Relaxed point defects in Sr2NiO3 (Immm)

Each is one defect in a periodic cell, named by the atoms that it adds and removes. Nearby atoms may have rearranged, and its site needn't be the most stable one. Unless it was free, the lattice is the bulk crystal's, which may come from another functional.

One O vacancy (Ni9O26Sr18, charge +2), loosely relaxed in r2SCAN+rVV10:
53
Lattice="-5.6574 -5.3409 -6.2165 -5.6574 5.3409 -6.2165 5.6574 -5.3409 -6.2165" pbc="T T T"
O -3.786 -7.106 -14.357
O -3.788 -3.582 -14.358
Sr -1.893 -8.881 -14.255
Sr -1.875 -5.344 -14.255
Sr -1.893 -1.804 -14.254
Sr -5.656 -1.78 -14.249
Ni -3.777 -3.558 -12.45
Ni -3.774 -7.102 -12.449
O -1.889 -7.114 -12.439
O -5.654 -3.59 -12.432
O -1.893 -3.575 -12.434
Ni -7.583 0.003 -12.416
Ni -3.727 0.005 -12.417
O -9.526 0.007 -12.267
O -1.786 -0.005 -12.266
Sr -1.992 -8.794 -10.599
Sr -1.879 -5.344 -10.612
Sr -9.312 -1.888 -10.595
Sr -1.995 -1.89 -10.597
Sr -5.659 -1.78 -10.616
O 0.001 -7.183 -10.532
O -3.773 -7.119 -10.545
O -3.775 -3.567 -10.543
O 0.003 -3.499 -10.531
O -7.554 0.002 -10.529
O -3.758 -0.001 -10.529
O -1.937 -5.344 -8.091
O 1.938 -5.342 -8.092
O -5.655 -1.798 -8.119
O -1.87 -1.765 -8.14
O -5.656 1.791 -8.116
O -1.868 1.758 -8.14
Sr 0 -3.573 -8.034
Sr -3.763 -3.539 -8.034
Sr -3.783 -0.001 -8.041
Sr -3.763 3.538 -8.04
Sr 0.002 -0.008 -7.904
O 0.003 -5.353 -6.234
Ni -5.657 -1.827 -6.221
Ni -1.88 -1.774 -6.234
O 0.002 -1.797 -6.22
O -3.767 -1.75 -6.217
Ni -5.659 1.806 -6.218
O -3.765 1.786 -6.223
Ni -1.877 1.768 -6.231
Sr 0.003 -3.57 -4.396
Sr -3.664 -3.45 -4.384
Sr -3.776 0.003 -4.393
Sr 0.004 -0.007 -4.412
O -1.881 -1.776 -4.328
O -1.881 1.773 -4.327
O 0.002 -0.006 -2.003
Ni 0.001 -0.006 -0.223

One Sr vacancy (Ni9O27Sr17, charge -2), loosely relaxed in r2SCAN+rVV10:
53
Lattice="-5.6574 -5.3409 -6.2165 -5.6574 5.3409 -6.2165 5.6574 -5.3409 -6.2165" pbc="T T T"
Sr -1.864 -8.92 -14.264
O -7.617 -3.427 -14.341
O -3.7 -3.428 -14.34
Sr -1.865 -1.769 -14.264
Sr -1.984 -5.346 -14.226
Sr -5.66 -1.829 -14.248
Ni -7.532 -3.518 -12.465
Ni -3.785 -3.516 -12.464
O -1.884 -7.107 -12.411
Ni -0.001 -7.141 -12.432
O -1.885 -3.599 -12.412
Ni -0.003 -3.544 -12.431
O -5.658 -3.344 -12.355
O -5.659 -0.003 -12.397
O -0.002 -0.001 -10.664
Sr -1.846 -8.931 -10.573
Sr -1.902 -5.347 -10.607
Sr -1.847 -1.757 -10.573
Sr -5.66 -1.748 -10.576
O -0.001 -7.121 -10.527
O -3.777 -3.566 -10.532
O -0.003 -3.563 -10.527
O -7.57 0.001 -10.519
O -3.748 0 -10.517
O -1.885 -5.341 -8.122
O 1.881 -5.342 -8.121
O -1.959 -1.916 -8.124
O 1.957 -1.918 -8.127
O -5.66 -1.764 -8.11
O -5.658 1.76 -8.109
Sr -3.798 -3.571 -8.048
Sr -0.001 -3.513 -8.03
Sr -3.676 0.002 -8.009
Sr -3.794 3.577 -8.047
O 3.769 -5.356 -6.247
O -3.773 -5.324 -6.247
Ni -1.891 -5.345 -6.227
Ni 1.888 -5.339 -6.225
Ni -1.876 -1.826 -6.247
Ni 1.87 -1.825 -6.249
O -3.776 -1.742 -6.197
O -3.777 1.766 -6.193
O -0.003 -2 -6.138
Sr -0.003 -0.001 -4.565
Sr -3.813 -3.583 -4.357
Sr -0.001 -3.595 -4.361
Sr -3.757 0.002 -4.39
Sr -3.815 3.589 -4.358
O -1.883 -1.777 -4.315
O 1.878 -1.777 -4.317
O -1.882 1.777 -4.317
O -0.001 -0.002 -2.005
Ni -0.002 0 -0.07

One Ni vacancy (Ni8O27Sr18, charge -1, atomic moments summing to 1 μB), loosely relaxed in r2SCAN+rVV10:
53
Lattice="-5.6574 -5.3409 -6.2165 -5.6574 5.3409 -6.2165 5.6574 -5.3409 -6.2165" pbc="T T T"
Sr -1.914 -5.342 -14.256
O -7.56 -3.533 -14.325
O -3.756 -3.532 -14.329
Sr -5.655 -1.791 -14.294
Sr -9.497 -1.711 -14.249
Sr -1.822 -1.706 -14.248
O -1.88 -7.119 -12.435
Ni -0.004 -7.11 -12.434
Ni -0.003 -3.576 -12.433
Ni -7.557 -3.508 -12.435
Ni -3.757 -3.506 -12.434
O -1.879 -3.548 -12.434
O -5.655 -3.428 -12.434
O -9.244 -0.006 -12.434
Ni -7.482 -0.004 -12.434
O -5.658 -0.003 -12.434
Sr -5.652 -5.342 -10.73
Sr -1.914 -5.342 -10.613
Sr -5.657 -1.793 -10.574
Sr -9.496 -1.712 -10.618
Sr -1.82 -1.707 -10.617
O -0.003 -7.115 -10.541
O -0.003 -3.572 -10.542
O -7.56 -3.532 -10.542
O -3.756 -3.532 -10.538
O -7.505 -0.001 -10.521
O -3.81 -0.001 -10.521
O -0.002 -0.002 -10.227
O -1.847 -5.345 -8.13
O 1.848 -5.342 -8.13
Sr -0.001 -3.551 -8.076
O -5.66 -1.775 -8.11
O -1.901 -1.812 -8.109
O 1.902 -1.816 -8.113
O -5.659 1.768 -8.108
Sr -3.838 -3.638 -8.031
Sr 3.836 -3.634 -8.032
Sr -3.75 -0.007 -8.034
Sr 0.004 -0.005 -7.921
Ni 1.825 -5.34 -6.217
O 3.586 -5.34 -6.217
O 0.004 -1.913 -6.216
O -3.783 -1.796 -6.218
Ni -1.899 -1.839 -6.215
Ni 1.901 -1.839 -6.217
O -3.783 1.768 -6.215
Sr -3.839 -3.639 -4.403
Sr 0.003 -3.553 -4.358
Sr 3.835 -3.634 -4.404
Sr -3.75 -0.006 -4.399
O -1.9 -1.812 -4.325
O 1.903 -1.814 -4.322
O -0.002 -0.002 -2.207

One interstitial Sr atom (Ni9O27Sr19, charge +2, atomic moments summing to 2 μB), loosely relaxed in r2SCAN+rVV10:
55
Lattice="-5.6574 -5.3409 -6.2165 -5.6574 5.3409 -6.2165 5.6574 -5.3409 -6.2165" pbc="T T T"
Ni -5.647 -5.343 -18.636
O -5.641 -5.331 -16.738
Sr -5.855 -1.803 -14.404
O -3.754 -7.083 -14.314
Sr -1.818 -5.345 -14.27
O -3.754 -3.663 -14.331
Sr -9.409 -1.763 -14.243
O -1.873 -7.181 -12.42
Ni -3.753 -7.011 -12.421
Ni -3.753 -4.433 -12.42
O -5.71 -3.56 -12.419
O -1.794 -3.56 -12.42
Sr -3.751 -2.069 -12.42
O -5.63 -0.18 -12.419
O -1.874 -0.177 -12.42
Ni -7.515 -0.003 -12.421
Sr -1.817 -5.344 -10.57
Sr -9.408 -1.762 -10.598
O -3.753 -7.081 -10.528
O 0.009 -7.137 -10.53
O -3.754 -3.661 -10.509
O 0.054 -3.568 -10.496
O -7.52 0.01 -10.523
O -3.752 0.009 -10.543
Sr -5.856 -1.802 -10.435
Sr -1.65 -1.801 -10.438
Sr -7.309 3.538 -8.186
O -5.642 -5.333 -8.101
O -1.862 -5.333 -8.101
O 1.906 -5.334 -8.081
O -5.649 -1.798 -8.092
O -1.855 -1.796 -8.094
Sr -0.032 -0.004 -8.051
O -5.604 1.771 -8.127
O -1.901 1.771 -8.126
Sr -3.751 -3.559 -8.033
Sr 0.03 -3.58 -8.009
Sr 3.778 -3.577 -8.009
Sr -3.752 0.002 -8.04
O -3.752 -5.277 -6.203
Ni 1.905 -5.006 -6.204
Ni -5.64 -1.778 -6.203
Ni -1.865 -1.779 -6.205
O 0.025 -1.842 -6.204
O -3.752 -1.721 -6.204
Ni -5.613 1.762 -6.203
O -3.752 1.799 -6.203
Ni -1.891 1.765 -6.202
Sr -3.75 -3.558 -4.375
Sr 0.03 -3.578 -4.398
Sr 3.779 -3.576 -4.397
Sr -3.751 0.002 -4.367
Sr -0.031 -0.003 -4.356
O -1.854 -1.795 -4.315
O -1.901 1.772 -4.279

One interstitial Ni atom (Ni10O27Sr18, charge +2), loosely relaxed in r2SCAN+rVV10:
55
Lattice="-5.6574 -5.3409 -6.2165 -5.6574 5.3409 -6.2165 5.6574 -5.3409 -6.2165" pbc="T T T"
O -5.646 -5.329 -16.744
O -3.751 -7.087 -14.351
Sr -1.875 -5.325 -14.293
O -7.494 -3.563 -14.335
O -3.78 -3.564 -14.292
Sr -1.874 -1.8 -14.294
Sr -5.634 -5.331 -14.242
Sr -5.632 -1.796 -14.243
O -1.886 -7.214 -12.476
O -1.846 -3.562 -12.472
Ni -3.764 -7.106 -12.449
Ni -0.022 -7.053 -12.42
Ni -7.502 -3.562 -12.436
O -5.604 -3.564 -12.367
Ni -3.718 -3.562 -12.41
O -9.438 -0.088 -12.408
Ni -0.021 -0.07 -12.42
Ni -3.763 -0.018 -12.45
Sr -1.772 -5.456 -10.779
Sr -1.771 -1.665 -10.778
O -3.748 -7.095 -10.556
O 0.045 -3.563 -10.559
Sr -9.39 -1.794 -10.632
Sr -5.655 -1.752 -10.621
O -7.526 0.028 -10.584
O -3.748 -0.026 -10.556
O 0.011 -7.135 -10.528
O -7.515 -3.562 -10.539
O -3.673 -3.562 -10.486
Ni -2.439 -3.561 -9.102
O 1.906 -5.379 -8.136
O -1.906 -5.088 -8.146
Sr 3.709 -3.562 -8.077
O -1.908 -2.035 -8.146
O -5.71 -1.676 -8.118
Sr -3.758 0.009 -8.062
O -5.616 1.778 -8.144
Sr -3.759 3.548 -8.061
Sr 0.18 -3.562 -8.041
Sr -4.306 -3.562 -7.672
O -0.002 -5.37 -6.258
O 3.772 -5.249 -6.26
O -0.003 -1.758 -6.257
O -3.728 1.78 -6.252
Ni -1.89 -5.214 -6.244
Ni -1.89 -1.909 -6.244
O -3.781 -1.693 -6.193
Ni -5.61 1.778 -6.239
Sr -3.776 -3.561 -4.354
Sr 0.046 -3.561 -4.415
Sr 3.769 -3.561 -4.394
O -1.868 -1.81 -4.368
Sr -3.731 0.011 -4.415
Sr 0.002 -0.032 -4.406
O -0.051 -0.108 -1.902

Ni in place of one O atom (Ni10O26Sr18, charge +2, atomic moments summing to 2 μB), loosely relaxed in r2SCAN+rVV10:
54
Lattice="-5.6574 -5.3409 -6.2165 -5.6574 5.3409 -6.2165 5.6574 -5.3409 -6.2165" pbc="T T T"
O -5.556 -5.36 -16.733
O -3.768 -3.529 -14.351
Sr -1.89 -8.892 -14.249
Sr -5.611 -5.356 -14.214
Sr -1.914 -5.359 -14.234
Sr -5.649 -1.831 -14.244
Sr -1.892 -1.828 -14.246
O -1.882 -7.158 -12.415
Ni -0.008 -7.118 -12.414
O -5.642 -3.563 -12.418
Ni -3.76 -3.559 -12.439
O -1.887 -3.57 -12.415
Ni -0.016 -3.602 -12.414
Ni -3.787 -0.015 -12.43
O -1.973 -0.018 -12.435
Ni -7.444 -0.016 -12.339
Ni -0.13 -0.018 -12.295
Sr -1.871 -8.91 -10.622
Sr -5.624 -5.359 -10.618
Sr -1.909 -5.359 -10.617
Sr -5.685 -1.79 -10.624
Sr -1.876 -1.808 -10.623
O -0.015 -7.13 -10.493
O -0.02 -3.583 -10.494
O -3.767 -3.55 -10.544
O -7.6 -0.018 -10.492
O -3.775 -0.015 -10.514
Sr -3.764 -3.203 -8.207
Sr -3.763 3.16 -8.202
O 1.882 -5.358 -8.109
O -5.698 -1.754 -8.129
O 1.89 -1.848 -8.129
O -1.839 -1.736 -8.131
O -5.701 1.717 -8.129
O -1.836 1.698 -8.126
Sr 0.01 -3.543 -8.026
Sr -3.776 -0.018 -8.015
O -5.422 -5.36 -7.917
O -2.172 -5.359 -7.949
Ni -3.788 -5.361 -6.961
O 0.06 -5.355 -6.237
Ni -1.877 -1.764 -6.199
O 0.011 -1.796 -6.197
Ni 1.899 -1.817 -6.222
O -3.773 -1.745 -6.212
O -3.774 1.701 -6.214
Ni -1.868 1.728 -6.198
Sr -0.029 -3.581 -4.408
Sr -3.747 -3.513 -4.387
Sr -3.773 -0.016 -4.374
Sr -3.745 3.47 -4.39
O -1.865 -1.775 -4.281
O 1.893 -1.826 -4.331
O -1.859 1.738 -4.292
